Relaxed structures from a DFT study of the aqueous cleavage of the Si-Si bond of SiF-Si across the dimer of a nine-atom cage cut from Si(100) and capped with H (a cluster model of silicon) by water; 3 further explicit waters

They can include metastable forms and fragments. Learned potentials proposed many of the starting structures.

The reactants' complex (1 F, 21 H, 4 O and 9 Si atoms, singlet), relaxed in B3LYP-D4 in a continuum of water:
35
pbc="F F F"
F -0.911 -2.095 -1.616
Si 0.346 -1.071 -1.273
Si 2.437 -2.063 -1.694
Si 3.761 -0.782 -0.231
Si 3.732 1.469 -0.917
Si 1.536 2.298 -1.08
Si 0.256 0.93 -2.504
Si 0.398 1.933 0.944
Si 0.365 -0.419 1.015
Si 2.517 -1.031 1.747
O -3.501 1.195 -0.332
O -3.294 0.902 2.387
O -3.529 -1.821 2.105
O -3.575 -1.527 -0.642
H 2.448 -3.492 -1.28
H 2.831 -1.964 -3.124
H 5.161 -1.278 -0.134
H 4.491 2.292 0.066
H 4.409 1.592 -2.237
H 1.55 3.722 -1.514
H -1.138 1.45 -2.575
H 0.797 0.787 -3.88
H 1.093 2.507 2.128
H -0.967 2.516 0.864
H -0.743 -1.016 1.805
H 2.992 -0.17 2.862
H 2.559 -2.451 2.191
H -3.489 0.227 -0.545
H -2.717 1.563 -0.767
H -4.064 1.325 2.794
H -3.361 1.113 1.422
H -2.69 -2.212 2.396
H -3.437 -0.855 2.301
H -2.73 -1.843 -1.004
H -3.533 -1.729 0.325

The products' complex (1 F, 21 H, 4 O and 9 Si atoms, singlet), relaxed in B3LYP-D4 in a continuum of water:
35
pbc="F F F"
F -0.385 -3.907 -0.457
Si -0.041 -2.341 -0.093
Si -0.282 -2.065 2.228
Si 0.635 -0.009 2.897
Si 2.896 0.025 2.268
Si 3.08 0.025 -0.073
Si 2.105 -1.916 -0.974
Si 2.134 2.017 -0.881
Si -0.117 2.283 -0.268
Si -0.495 1.854 2.013
O -3.524 0.904 -2.633
O -1.186 -1.4 -0.789
O -1.262 -0.504 -3.242
O -3.515 -0.13 -0.068
H -1.724 -2.154 2.586
H 0.448 -3.16 2.925
H 0.538 0.071 4.385
H 3.59 -1.162 2.84
H 3.554 1.248 2.808
H 4.525 0.015 -0.448
H 2.977 -3.074 -0.63
H 2.02 -1.821 -2.458
H 2.919 3.146 -0.306
H 2.262 2.084 -2.363
H -0.533 3.686 -0.55
H -0.041 3.047 2.784
H -1.96 1.702 2.243
H -3.36 1.859 -2.608
H -3.579 0.628 -1.685
H -3.344 0.518 0.632
H -1.152 -1.116 -1.755
H -1.481 -1.176 -3.905
H -2.085 0.039 -3.133
H -0.957 1.388 -1.095
H -2.661 -0.606 -0.192

An intermediate (1 F, 21 H, 4 O and 9 Si atoms, singlet), relaxed in B3LYP-D4 in a continuum of water:
35
pbc="F F F"
F -3.025 -0.196 -1.603
Si -1.435 -0.066 -1.231
Si -0.232 0.466 -3.184
Si 1.971 1.047 -2.616
Si 1.828 2.918 -1.205
Si 0.956 2.244 0.868
Si -1.248 1.5 0.528
Si 2.313 0.529 1.73
Si 1.978 -1.41 0.439
Si 3.078 -0.72 -1.527
O -4.394 -0.961 1.715
O -1.091 -1.617 -0.722
O -0.494 -2.211 2.764
O -2.496 -2.625 1.241
H -0.915 1.619 -3.838
H -0.287 -0.697 -4.114
H 2.667 1.437 -3.88
H 0.989 3.981 -1.828
H 3.188 3.492 -0.996
H 0.878 3.431 1.772
H -2.112 2.658 0.155
H -1.821 0.889 1.762
H 1.877 0.326 3.148
H 3.694 1.103 1.83
H 3.066 -2.304 1.002
H 3.149 -1.831 -2.529
H 4.496 -0.26 -1.369
H -4.012 -0.104 1.968
H -4.906 -0.777 0.91
H -0.17 -1.73 -0.317
H -1.762 -2.476 1.952
H 0.154 -1.983 2.054
H -0.576 -1.401 3.294
H -3.259 -1.965 1.433
H -2.046 -2.306 0.393
